Relaxed point defects in MgTa2N4 (Cmcm)

Each is one defect in a periodic cell, named by the atoms that it adds and removes. Nearby atoms may have rearranged, and its site needn't be the most stable one. Unless it was free, the lattice is the bulk crystal's, which may come from another functional.

Mg in place of one N atom (Mg15N55Ta28, charge +3), loosely relaxed in r2SCAN:
98
Lattice="0 -9.8923 0 0 0 10.4178 -10.5587 -4.9461 0" pbc="T T T"
N -6.027 -9.856 0.038
N -0.004 -9.875 0.024
N -7.557 -4.928 0.002
N -4.533 -4.911 0.045
Ta -10.557 -11.249 0.824
Ta -7.526 -11.157 0.848
Ta -6.006 -6.241 0.849
Ta -4.55 -11.181 0.855
Ta -9.045 -6.255 0.877
Ta -3.027 -6.225 0.859
Ta -1.513 -1.308 0.877
N -9.045 -12.497 1.195
N -6.035 -12.489 1.184
N -1.514 -7.556 1.2
N -7.542 -7.545 1.18
N -4.528 -7.543 1.192
N -3.024 -2.601 1.183
N -0.004 -2.618 1.179
Mg -3.047 -8.778 2.538
Mg -7.52 -3.83 2.486
N -7.553 -10.318 2.618
N -4.522 -10.308 2.609
N -1.529 -10.317 2.611
Mg -9.039 -8.797 2.606
Mg -6.043 -8.794 2.593
N -9.033 -5.363 2.612
N -6.042 -5.358 2.605
N -3.006 -5.375 2.622
N -0.002 -5.351 2.586
Mg -4.524 -3.858 2.557
Mg -1.525 -3.856 2.576
Mg -0.009 -8.814 2.711
N -6.038 -12.532 3.99
N -10.554 -7.633 3.966
N -7.537 -7.621 3.984
N -4.526 -7.588 3.993
N -1.478 -7.567 4.042
N -3.023 -2.675 3.995
N -9.094 -12.506 4.057
Ta -4.505 -11.28 4.326
Ta -9.065 -6.336 4.338
Ta -6.04 -6.308 4.326
Ta -0.003 -6.171 4.313
Ta -1.455 -1.406 4.334
Ta -7.497 -11.201 4.379
Ta -3.049 -6.259 4.392
N -0.016 -0.072 5.123
N -3.056 -9.974 5.191
N -9.07 -9.922 5.232
N -6.05 -9.934 5.238
N -7.522 -5.053 5.207
N -4.522 -4.994 5.229
N -1.491 -4.977 5.24
Ta -8.834 -13.626 5.769
Ta -1.713 -8.707 5.765
Ta -10.546 -8.675 6.128
Ta -7.585 -8.61 6.068
Ta -4.617 -8.619 6.053
Ta -5.925 -3.673 6.066
Ta -2.958 -3.663 6.075
N -7.52 -12.294 6.34
N -3.029 -7.348 6.341
N -9.065 -7.299 6.395
N -6.047 -7.3 6.387
N -4.506 -2.352 6.389
N -1.486 -2.357 6.393
Mg -0.002 -7.926 7.52
Mg -4.518 -6.07 7.75
Mg -10.555 -6.017 7.686
Mg -6.036 -11.004 7.75
Mg -2.979 -10.958 7.832
N -4.531 -9.493 7.818
N -7.507 -9.442 7.845
N -1.455 -9.338 7.769
Mg -7.577 -6.013 7.791
N -6.026 -4.548 7.82
N -3.054 -4.498 7.845
N -9.103 -4.387 7.769
N -10.557 -9.504 7.881
Mg -8.946 -10.8 8.367
Mg -1.611 -5.854 8.369
N -7.538 -12.22 9.237
N -3.017 -7.274 9.24
N -9.046 -7.233 9.214
N -6.017 -7.247 9.216
N -4.537 -2.304 9.215
N -1.514 -2.292 9.214
N 0 -7.193 9.272
Ta -4.547 -8.561 9.551
Ta -7.529 -8.512 9.601
Ta -6.014 -3.607 9.556
Ta -3.038 -3.576 9.607
Ta -0.003 -3.539 9.613
Ta -8.991 -13.6 9.669
Ta -1.572 -8.652 9.669
N -9.028 -9.884 10.386
N -3.007 -9.882 10.405
N -1.529 -4.938 10.387

Mg in place of one N atom (Mg15N55Ta28, charge +5), loosely relaxed in r2SCAN:
98
Lattice="0 -9.8923 0 0 0 10.4178 -10.5587 -4.9461 0" pbc="T T T"
N -6.025 -9.877 0.006
N -10.547 -4.958 0.002
N -7.528 -4.944 0.003
N -4.5 -4.935 0.013
Ta -10.498 -11.309 0.236
Ta -3.095 -6.25 0.685
Ta -1.507 -1.288 0.844
Ta -7.558 -11.172 0.853
Ta -4.544 -11.197 0.86
Ta -9.068 -6.258 0.853
Ta -6.059 -6.242 0.854
N -9.108 -12.448 1.149
N -1.411 -7.517 1.113
N -6.055 -12.477 1.195
N -7.534 -7.547 1.195
N -4.5 -7.528 1.194
N -3.016 -2.596 1.181
N -0.001 -2.634 1.215
Mg -10.495 -13.749 2.574
N -7.636 -10.263 2.601
N -4.53 -10.29 2.602
N -1.503 -10.297 2.602
Mg -6.018 -8.781 2.605
Mg -3.036 -8.782 2.607
Mg -8.898 -8.587 2.605
Mg -1.137 -6.298 2.605
N -9.022 -5.355 2.602
N -2.832 -5.352 2.602
N -6.012 -5.346 2.602
Mg -4.492 -3.882 2.588
Mg -7.505 -3.824 2.599
Mg -1.709 -3.525 2.611
N -6.057 -12.475 4.01
N -7.536 -7.543 4.012
N -4.502 -7.525 4.008
N -3.017 -2.592 4.026
N -0.002 -2.629 3.989
N -9.112 -12.446 4.061
N -1.416 -7.513 4.098
Ta -4.547 -11.201 4.348
Ta -7.561 -11.171 4.351
Ta -9.069 -6.254 4.355
Ta -6.06 -6.238 4.352
Ta -1.505 -1.28 4.362
Ta -3.097 -6.25 4.522
Ta -10.499 -11.309 4.97
N -9.037 -9.885 5.246
N -6.026 -9.874 5.195
N -2.995 -9.875 5.201
N -10.549 -4.961 5.213
N -7.529 -4.94 5.2
N -4.502 -4.937 5.197
N -1.451 -4.932 5.248
Ta -1.567 -8.694 6.043
Ta -8.945 -13.649 6.055
Ta -7.542 -8.568 6.06
Ta -4.572 -8.596 6.057
Ta -10.551 -8.518 6.086
Ta -5.993 -3.602 6.071
Ta -2.99 -3.595 6.062
N -7.538 -12.252 6.411
N -9.026 -7.257 6.398
N -6.016 -7.267 6.398
N -2.993 -7.284 6.391
N -4.509 -2.31 6.4
N -1.497 -2.305 6.41
N -10.529 -12.284 6.564
Mg -8.959 -11.012 7.815
Mg -6.016 -10.988 7.817
Mg -3.026 -11.006 7.815
N -10.534 -9.471 7.809
N -7.517 -9.465 7.811
N -4.513 -9.47 7.811
N -1.495 -9.509 7.812
Mg -7.48 -6.081 7.814
Mg -4.511 -6.051 7.804
Mg -10.537 -6.049 7.807
Mg -1.544 -6.043 7.82
N -9.02 -4.587 7.812
N -5.998 -4.523 7.812
N -3.01 -4.51 7.81
N -10.529 -12.285 9.061
N -7.538 -12.252 9.215
N -9.026 -7.258 9.225
N -6.017 -7.267 9.224
N -2.99 -7.286 9.235
N -4.509 -2.312 9.222
N -1.497 -2.305 9.215
Ta -10.551 -8.52 9.531
Ta -8.943 -13.651 9.568
Ta -1.567 -8.699 9.581
Ta -7.543 -8.57 9.558
Ta -4.571 -8.594 9.564
Ta -5.992 -3.605 9.552
Ta -2.991 -3.599 9.553
N -9.037 -9.888 10.371
N -2.995 -9.88 10.416
N -1.452 -4.941 10.363

Mg in place of one N atom (Mg15N55Ta28, charge +4, atomic moments summing to 0.5 μB), loosely relaxed in r2SCAN:
98
Lattice="0 -9.8923 0 0 0 10.4178 -10.5587 -4.9461 0" pbc="T T T"
N -6.027 -9.855 0.048
N -0.001 -9.866 0.018
N -4.531 -4.908 0.048
Ta -0.001 -6.312 0.804
Ta -6.006 -6.245 0.85
Ta -7.52 -11.158 0.857
Ta -4.551 -11.19 0.854
Ta -9.05 -6.246 0.878
Ta -3.038 -6.222 0.862
Ta -1.51 -1.301 0.877
N -9.049 -12.5 1.191
N -6.033 -12.493 1.189
N -1.513 -7.556 1.198
N -7.545 -7.544 1.183
N -4.53 -7.547 1.194
N -3.019 -2.6 1.186
N -0.003 -2.613 1.176
Mg -9.027 -8.803 2.528
Mg -3.046 -8.783 2.515
Mg -1.539 -3.858 2.517
Mg -7.515 -3.834 2.49
N -7.557 -10.327 2.626
N -4.522 -10.307 2.61
N -1.527 -10.315 2.618
Mg -6.04 -8.803 2.567
N -9.033 -5.363 2.619
N -6.038 -5.358 2.606
N -3.003 -5.384 2.628
N -0.002 -5.323 2.558
Mg -4.522 -3.86 2.555
Mg -0.006 -8.811 2.737
N -6.043 -12.53 3.989
N -10.557 -7.625 3.958
N -7.535 -7.611 3.985
N -4.516 -7.584 3.986
N -3.024 -2.666 3.991
N -9.121 -12.501 4.082
N -1.446 -7.561 4.072
Ta -4.533 -11.265 4.325
Ta -9.06 -6.381 4.319
Ta -6.017 -6.306 4.323
Ta -0.001 -6.124 4.272
Ta -1.48 -1.437 4.321
Ta -7.516 -11.21 4.4
Ta -3.04 -6.269 4.404
N -3.059 -9.975 5.2
N -9.075 -9.926 5.234
N -6.053 -9.943 5.239
N -7.509 -5.037 5.199
N -4.513 -4.996 5.232
N -1.483 -4.984 5.239
N -0.01 -0.033 5.158
Ta -8.825 -13.68 5.765
Ta -1.73 -8.746 5.762
Ta -10.551 -8.678 6.14
Ta -7.584 -8.619 6.08
Ta -4.634 -8.615 6.067
Ta -5.918 -3.669 6.071
Ta -2.957 -3.67 6.08
N -7.524 -12.311 6.337
N -3.028 -7.365 6.343
N -9.067 -7.301 6.389
N -6.054 -7.299 6.386
N -4.5 -2.354 6.391
N -1.482 -2.357 6.387
Mg -0.001 -7.948 7.526
Mg -10.555 -6.014 7.682
Mg -6.04 -11.008 7.75
Mg -2.988 -10.96 7.839
N -4.537 -9.494 7.823
N -1.455 -9.333 7.761
Mg -4.514 -6.067 7.753
Mg -7.569 -6.016 7.813
N -6.021 -4.549 7.823
N -3.049 -4.496 7.849
N -9.102 -4.382 7.757
N -10.556 -9.514 7.886
N -7.509 -9.44 7.85
Mg -8.941 -10.794 8.384
Mg -1.616 -5.85 8.381
N -7.535 -12.216 9.234
N -3.021 -7.272 9.238
N -9.045 -7.229 9.213
N -6.02 -7.239 9.218
N -4.535 -2.296 9.217
N -1.512 -2.286 9.213
N -10.557 -12.129 9.257
Ta -4.557 -8.555 9.553
Ta -7.529 -8.504 9.608
Ta -6.008 -3.603 9.553
Ta -3.036 -3.567 9.61
Ta -0.005 -3.528 9.614
Ta -8.974 -13.588 9.682
Ta -1.587 -8.642 9.679
N -9.025 -9.877 10.397
N -3.006 -9.876 10.408
N -7.556 -4.927 10.414
N -1.531 -4.934 10.393

Mg in place of one Ta atom (Mg15N56Ta27, charge -3), loosely relaxed in r2SCAN:
98
Lattice="0 -9.8923 0 0 0 10.4178 -10.5587 -4.9461 0" pbc="T T T"
Ta -7.667 -11.25 0.846
Ta -4.579 -11.181 0.829
Ta -9.022 -6.261 0.827
Ta -2.896 -6.299 0.844
Ta -5.978 -6.244 0.827
Mg -0.001 -6.239 0.822
Ta -1.533 -1.313 0.826
N -8.987 -12.593 1.199
N -6.031 -12.506 1.179
N -7.534 -7.555 1.19
N -4.531 -7.56 1.182
N -1.577 -7.647 1.195
N -3.028 -2.605 1.189
N -0.002 -2.609 1.183
Mg -0.001 -8.727 2.418
Mg -9.07 -8.792 2.543
Mg -1.496 -3.846 2.547
N -7.547 -10.303 2.605
N -4.532 -10.293 2.601
N -1.502 -10.31 2.594
Mg -6.052 -8.774 2.559
Mg -3.012 -8.774 2.559
N -9.057 -5.365 2.594
N -3.016 -5.356 2.605
N -6.028 -5.347 2.599
Mg -7.553 -3.827 2.564
Mg -4.515 -3.825 2.56
N -0.001 -5.278 2.673
N -9.046 -12.492 4.023
N -6.032 -12.496 4.009
N -4.531 -7.553 4.012
N -7.544 -7.546 4.01
N -1.519 -7.543 4.022
N -3.017 -2.601 4.009
N -0.004 -2.588 4.034
Ta -10.556 -11.138 4.28
Ta -7.559 -11.203 4.353
Ta -4.526 -11.193 4.362
Ta -3.002 -6.257 4.354
Ta -9.051 -6.236 4.359
Ta -6.029 -6.243 4.36
Ta -1.509 -1.288 4.359
N -9.039 -9.89 5.243
N -6.028 -9.894 5.209
N -3.018 -9.888 5.203
N -1.521 -4.951 5.241
N -10.558 -4.947 5.222
N -7.54 -4.946 5.201
N -4.532 -4.943 5.212
Ta -7.539 -8.6 6.048
Ta -4.525 -8.586 6.047
Ta -3.01 -3.652 6.048
Ta -9.066 -13.53 6.073
Ta -1.493 -8.591 6.078
Ta -6.038 -3.645 6.052
Ta -0.003 -3.643 6.063
N -7.534 -12.235 6.411
N -9.044 -7.297 6.414
N -6.028 -7.283 6.401
N -3.019 -7.29 6.414
N -4.523 -2.34 6.399
N -1.509 -2.345 6.415
N -10.556 -12.255 6.451
Mg -6.022 -11.016 7.825
N -7.525 -9.488 7.812
N -4.522 -9.484 7.808
N -1.518 -9.494 7.825
Mg -7.541 -6.063 7.85
Mg -4.53 -6.066 7.828
Mg -1.509 -6.064 7.831
N -9.038 -4.549 7.823
N -6.035 -4.537 7.811
N -3.03 -4.541 7.812
N 0.001 -4.544 7.831
Mg -9.044 -11.009 7.853
Mg -3.01 -11.011 7.858
Mg -10.557 -6.062 7.902
N -10.555 -12.252 9.194
N -7.542 -12.21 9.218
N -9.054 -7.297 9.227
N -6.025 -7.272 9.21
N -3.014 -7.263 9.22
N -4.532 -2.324 9.209
N -1.504 -2.349 9.225
Ta -9.071 -13.503 9.603
Ta -7.555 -8.609 9.588
Ta -4.533 -8.577 9.572
Ta -1.49 -8.547 9.611
Ta -3.01 -3.663 9.59
Ta -0.003 -3.704 9.627
Ta -6.028 -3.626 9.58
N -8.995 -9.868 10.406
N -5.998 -9.871 10.416
N -3.02 -9.906 10.399
N -10.556 -4.956 10.406
N -7.543 -4.961 10.398
N -4.562 -4.932 10.41
N -1.566 -4.918 10.408

Ta in place of one N atom (Mg14N55Ta29, charge +2), loosely relaxed in r2SCAN:
98
Lattice="0 -9.8923 0 0 0 10.4178 -10.5587 -4.9461 0" pbc="T T T"
N -6.043 -9.888 0.003
Ta -8.967 -6.418 0.671
Ta -1.579 -1.47 0.69
Ta -7.567 -11.261 0.809
Ta -4.54 -11.157 0.813
Ta -2.994 -6.322 0.814
Ta -6.014 -6.216 0.813
Ta -0.004 -6.151 0.78
N -6.008 -12.548 1.145
N 0 -2.631 1.135
Ta -10.546 -13.897 1.245
N -1.609 -7.664 1.212
N -7.524 -7.591 1.223
N -4.55 -7.591 1.166
N -3.035 -2.65 1.215
N -8.943 -12.614 1.252
N -1.33 -10.174 2.533
Mg -6.019 -8.774 2.481
N -9.224 -5.237 2.537
Mg -4.537 -3.826 2.493
N -10.555 -10.289 2.579
N -7.551 -10.3 2.578
N -4.508 -10.295 2.575
Mg -9.034 -8.769 2.603
Mg -2.997 -8.785 2.616
N -6.043 -5.354 2.577
N -3.009 -5.355 2.584
Mg -7.556 -3.85 2.586
Mg -1.528 -3.828 2.593
Mg -0.004 -8.843 3.675
N -6.045 -12.479 3.975
N -7.553 -7.538 3.979
N -4.51 -7.532 3.988
N -3.006 -2.596 3.977
N 0 -2.61 3.98
N -9.08 -12.469 4.101
N -1.482 -7.519 4.095
Ta -7.532 -11.182 4.315
Ta -4.551 -11.186 4.331
Ta -9.022 -6.252 4.299
Ta -6.008 -6.239 4.333
Ta -3.026 -6.226 4.32
Ta -1.537 -1.314 4.312
Ta 0 -6.135 4.352
N -9.048 -9.887 5.224
N -6.031 -9.89 5.182
N -3.009 -9.868 5.15
N -7.542 -4.924 5.157
N -4.521 -4.941 5.187
N -1.499 -4.944 5.232
N -10.555 -4.982 5.292
Ta -4.518 -8.612 6.04
Ta -10.554 -8.506 6.003
Ta -7.512 -8.549 5.99
Ta -3.047 -3.595 6.001
Ta -9.025 -13.529 6.113
Ta -1.535 -8.592 6.122
Ta -6.042 -3.678 6.051
N -1.508 -2.305 6.346
N -7.532 -12.233 6.409
N -9.037 -7.256 6.352
N -6.022 -7.278 6.369
N -3.017 -7.289 6.419
N -4.531 -2.33 6.366
N -10.554 -12.244 6.543
Mg -9.009 -10.896 7.447
Mg -1.532 -5.937 7.402
Mg -10.555 -6.115 7.728
Mg -6.038 -11.029 7.761
N -1.53 -9.595 7.786
N -10.555 -9.474 7.762
N -7.536 -9.461 7.76
N -4.549 -9.478 7.787
Mg -7.478 -6.13 7.844
Mg -4.512 -6.077 7.778
N -9.014 -4.656 7.779
N -6.017 -4.533 7.796
N -3.011 -4.519 7.762
Mg -3.072 -11.06 7.893
N -7.477 -12.183 9.186
N -9.06 -7.257 9.225
N -6.097 -7.288 9.19
N -3.098 -7.263 9.207
N -4.464 -2.337 9.176
N -1.495 -2.303 9.228
Ta -8.782 -13.612 9.447
Ta -7.571 -8.7 9.539
Ta -1.751 -8.67 9.473
Ta -2.964 -3.751 9.545
Ta -10.55 -8.699 9.56
Ta -4.652 -8.574 9.575
Ta -5.886 -3.614 9.596
N -10.541 -12.718 9.698
N -3.075 -9.964 10.337
N -9.045 -9.952 10.363
N -7.495 -5 10.373
N -1.513 -4.992 10.383
N -4.516 -4.94 10.4

Ta in place of one N atom (Mg14N55Ta29, charge +4), loosely relaxed in r2SCAN:
98
Lattice="0 -9.8923 0 0 0 10.4178 -10.5587 -4.9461 0" pbc="T T T"
N -9.078 -9.901 0.037
N -6.069 -9.871 0.005
N -3.049 -9.882 0.018
N -4.486 -4.915 0.009
N -1.497 -4.931 0.038
N -7.499 -4.905 0.058
Ta -4.549 -11.156 0.838
Ta -6.001 -6.221 0.843
Ta -10.552 -11.256 0.883
Ta -7.507 -11.118 0.887
Ta -3.046 -6.184 0.888
Ta -1.623 -1.35 0.95
Ta -8.935 -6.275 0.972
N -9.019 -12.547 1.194
N -6.047 -12.487 1.195
N -7.507 -7.571 1.221
N -1.538 -7.589 1.174
N -10.552 -7.464 1.177
N -4.509 -7.536 1.196
N -3.052 -2.635 1.249
Mg -7.497 -3.799 2.526
N -7.56 -10.296 2.64
N -4.545 -10.294 2.615
N -1.526 -10.225 2.6
Mg -3.059 -8.74 2.58
N -6.016 -5.358 2.619
N -3.01 -5.363 2.641
N -0.002 -5.387 2.629
N -9.033 -5.276 2.616
Mg -4.523 -3.796 2.621
Mg -9.071 -8.813 2.691
Mg -6.043 -8.741 2.652
Mg -1.514 -3.875 2.703
Mg -0.002 -8.806 2.913
N -6.051 -12.492 4.032
N -7.534 -7.559 3.997
N -4.526 -7.547 4.039
N -3.04 -2.61 4
N -0.01 -2.604 3.968
N -9.06 -12.514 4.085
N -1.516 -7.568 4.075
Ta -9.018 -6.282 4.302
Ta -1.547 -1.326 4.287
Ta -7.519 -11.198 4.396
Ta -4.54 -11.183 4.372
Ta -3.044 -6.254 4.405
Ta -6.024 -6.228 4.377
Ta -0.01 -6.246 4.387
N -0.004 -9.822 5.078
N -9.072 -9.904 5.238
N -6.044 -9.892 5.234
N -3.025 -9.902 5.244
N -1.503 -4.953 5.227
N -4.53 -4.947 5.236
N -7.548 -4.959 5.256
Ta -9.023 -13.467 6.01
Ta -1.548 -8.534 6.047
Ta -7.542 -8.564 6.057
Ta -4.543 -8.609 6.065
Ta -6.027 -3.668 6.079
Ta -0.007 -3.747 6.062
Ta -3.031 -3.615 6.063
N -9.07 -7.288 6.335
N -1.502 -2.348 6.339
N -7.553 -12.234 6.441
N -6.042 -7.291 6.415
N -3.012 -7.286 6.44
N -4.53 -2.343 6.415
N -0.002 -7.292 6.463
Mg -0.02 -1.025 6.66
Mg -9.038 -10.999 7.742
Mg -6.018 -11.011 7.804
Mg -3.006 -10.987 7.845
N -7.564 -9.457 7.825
N -4.524 -9.472 7.834
Mg -4.541 -6.068 7.828
Mg -1.521 -6.053 7.769
Mg -7.537 -6.045 7.811
N -0.001 -4.556 7.846
N -6.038 -4.523 7.846
N -2.999 -4.505 7.832
N -1.344 -9.627 7.858
N -9.205 -4.679 7.889
Ta -10.508 -5.815 9.032
N -7.504 -12.175 9.196
N -6.059 -7.254 9.227
N -3.037 -7.25 9.188
N -4.493 -2.305 9.236
N -10.55 -12.278 9.315
N -9.094 -7.234 9.254
N -1.465 -2.255 9.289
Ta -7.503 -8.583 9.567
Ta -4.547 -8.619 9.596
Ta -5.979 -3.648 9.612
Ta -3.01 -3.633 9.58
Ta -8.904 -13.371 9.698
Ta -10.54 -8.754 9.665
Ta -1.632 -8.449 9.693

Ta in place of one N atom (Mg14N55Ta29, charge +6), loosely relaxed in r2SCAN:
98
Lattice="0 -9.8923 0 0 0 10.4178 -10.5587 -4.9461 0" pbc="T T T"
N -6.026 -9.868 0.019
N -3.029 -9.883 0.037
N -4.523 -4.919 0.027
N -10.554 -14.804 0.104
N -7.523 -4.923 0.06
Ta -7.481 -11.116 0.831
Ta -3.086 -6.186 0.837
Ta -0.008 -6.16 0.79
Ta -4.534 -11.201 0.878
Ta -9.068 -6.298 0.913
Ta -6.032 -6.255 0.876
Ta -1.501 -1.358 0.906
N -9.078 -12.463 1.188
N -6.043 -12.481 1.197
N -7.535 -7.564 1.186
N -4.517 -7.536 1.202
N -1.475 -7.525 1.195
N -3.026 -2.623 1.193
N -0.003 -2.635 1.204
Mg -0.005 -8.794 2.549
N -0.004 -5.268 2.533
Mg -7.492 -3.823 2.524
N -7.551 -10.284 2.593
N -4.521 -10.303 2.609
N -1.53 -10.318 2.623
Mg -9.011 -8.764 2.61
Mg -6.02 -8.784 2.595
Mg -3.066 -8.776 2.557
N -9.03 -5.367 2.629
N -6.039 -5.353 2.609
N -3.005 -5.346 2.598
Mg -4.537 -3.842 2.58
Mg -1.557 -3.817 2.604
N -9.107 -12.448 3.942
N -1.463 -7.511 3.949
N -6.047 -12.495 3.995
N -7.54 -7.599 4
N -4.516 -7.55 3.993
N -3.022 -2.654 4.009
N -0.001 -2.663 3.986
Ta -0.009 -6.062 4.248
Ta -4.512 -11.254 4.334
Ta -9.07 -6.347 4.349
Ta -6.051 -6.294 4.333
Ta -1.475 -1.398 4.344
Ta -7.468 -11.118 4.365
Ta -3.099 -6.179 4.371
N -9.078 -9.909 5.191
N -6.037 -9.905 5.219
N -3.044 -9.921 5.169
N -7.522 -5.001 5.19
N -4.527 -4.953 5.212
N -1.477 -4.961 5.2
N -0.008 -0.02 5.159
Ta -8.868 -13.521 5.528
Ta -1.686 -8.588 5.545
Ta -7.561 -8.581 6.08
Ta -4.58 -8.594 6.063
Ta -5.98 -3.65 6.074
Ta 0 -3.705 6.097
Ta -2.996 -3.625 6.08
N -7.581 -12.274 6.324
N -2.978 -7.324 6.334
N -9.06 -7.301 6.394
N -6.035 -7.283 6.393
N -1.491 -2.353 6.394
N -4.525 -2.335 6.396
Ta -10.546 -13.336 7.663
Mg -6.014 -10.99 7.776
Mg -2.995 -10.972 7.829
N -10.555 -9.493 7.847
N -4.511 -9.476 7.813
N -1.471 -9.496 7.848
N -7.496 -9.445 7.833
Mg -10.553 -6.249 7.778
Mg -4.536 -6.053 7.778
Mg -7.553 -6.03 7.781
N -9.074 -4.558 7.85
N -6.04 -4.533 7.817
N -3.062 -4.5 7.83
Mg -8.928 -10.843 8.226
Mg -1.627 -5.902 8.212
N -10.555 -12.143 9.171
N -9.055 -7.246 9.233
N -6.024 -7.242 9.218
N -4.527 -2.301 9.216
N -1.502 -2.304 9.237
N -7.541 -12.24 9.258
N -3.009 -7.295 9.265
Ta -4.589 -8.57 9.548
Ta -5.977 -3.613 9.549
Ta -7.547 -8.508 9.577
Ta -3.02 -3.577 9.577
Ta -0.002 -3.592 9.579
Ta -8.902 -13.556 9.935
Ta -1.658 -8.609 9.93
N -1.507 -4.954 10.347
N -9.042 -9.898 10.353

Ta in place of one N atom (Mg14N55Ta29, charge +8), loosely relaxed in r2SCAN:
98
Lattice="0 -9.8923 0 0 0 10.4178 -10.5587 -4.9461 0" pbc="T T T"
N -6.045 -9.879 0.008
N -3.016 -9.887 0.006
N -0.015 -9.889 0.019
N -1.453 -4.951 0.014
N -7.547 -4.936 0.018
Ta -10.442 -11.209 0.14
Ta -3.163 -6.284 0.526
Ta -9.075 -6.262 0.849
Ta -1.536 -1.295 0.845
Ta -7.554 -11.159 0.867
Ta -4.561 -11.216 0.866
Ta -6.091 -6.242 0.864
N -6.091 -12.477 1.197
N -9.202 -12.374 1.179
N -1.451 -7.563 1.168
N -7.547 -7.55 1.192
N -4.503 -7.527 1.195
N -3.036 -2.614 1.188
N -0.014 -2.639 1.2
Mg -10.467 -13.877 2.592
N -4.576 -10.314 2.605
N -1.533 -10.315 2.603
N -7.667 -10.248 2.605
Mg -6.044 -8.781 2.608
Mg -3.12 -8.839 2.602
Mg -8.921 -8.573 2.61
Ta -1.139 -6.386 2.603
N -8.997 -5.385 2.604
N -2.717 -5.371 2.604
N -5.986 -5.341 2.603
Mg -4.477 -3.874 2.599
Mg -7.488 -3.838 2.6
Mg -1.647 -3.475 2.606
N -6.089 -12.475 4.012
N -9.197 -12.378 4.038
N -1.447 -7.559 4.042
N -7.544 -7.547 4.018
N -4.501 -7.524 4.012
N -3.034 -2.611 4.021
N -0.012 -2.635 4.006
Ta -7.554 -11.161 4.344
Ta -4.559 -11.218 4.346
Ta -6.088 -6.237 4.345
Ta -9.073 -6.258 4.364
Ta -1.529 -1.295 4.363
Ta -3.162 -6.285 4.685
Ta -10.442 -11.216 5.073
N -6.042 -9.874 5.196
N -3.013 -9.883 5.202
N -0.015 -9.892 5.194
N -7.545 -4.933 5.191
N -4.514 -4.941 5.211
N -1.448 -4.946 5.189
N -9.024 -9.881 5.323
Ta -8.981 -13.641 6.062
Ta -1.554 -8.746 6.063
Ta -4.599 -8.636 6.056
Ta -7.539 -8.549 6.076
Ta -6.033 -3.607 6.073
Ta -3.02 -3.575 6.076
Ta -0.007 -3.525 6.109
N -7.571 -12.252 6.401
N -6.012 -7.265 6.4
N -2.982 -7.294 6.403
N -9.039 -7.236 6.406
N -4.529 -2.316 6.398
N -1.522 -2.295 6.411
N -0.008 -7.37 6.589
Mg -8.941 -10.977 7.817
Mg -6.024 -10.99 7.816
Mg -3.051 -11.021 7.816
N -7.505 -9.452 7.812
N -4.515 -9.478 7.813
N -1.523 -9.549 7.815
Mg -7.499 -6.067 7.814
Mg -1.567 -6.067 7.818
Mg -10.533 -6.043 7.809
Mg -4.558 -6.05 7.813
N -9.032 -4.578 7.813
N -6.029 -4.514 7.814
N -3.021 -4.515 7.812
N -0.012 -4.527 7.813
N -0.012 -7.369 9.043
N -7.576 -12.252 9.232
N -6.015 -7.265 9.227
N -2.985 -7.296 9.226
N -9.044 -7.237 9.218
N -4.535 -2.317 9.228
N -1.527 -2.296 9.215
Ta -7.544 -8.551 9.542
Ta -3.029 -3.577 9.544
Ta -0.013 -3.522 9.518
Ta -8.983 -13.647 9.563
Ta -1.557 -8.746 9.565
Ta -4.603 -8.635 9.57
Ta -6.04 -3.608 9.554
N -9.023 -9.883 10.298
N -4.515 -4.942 10.416
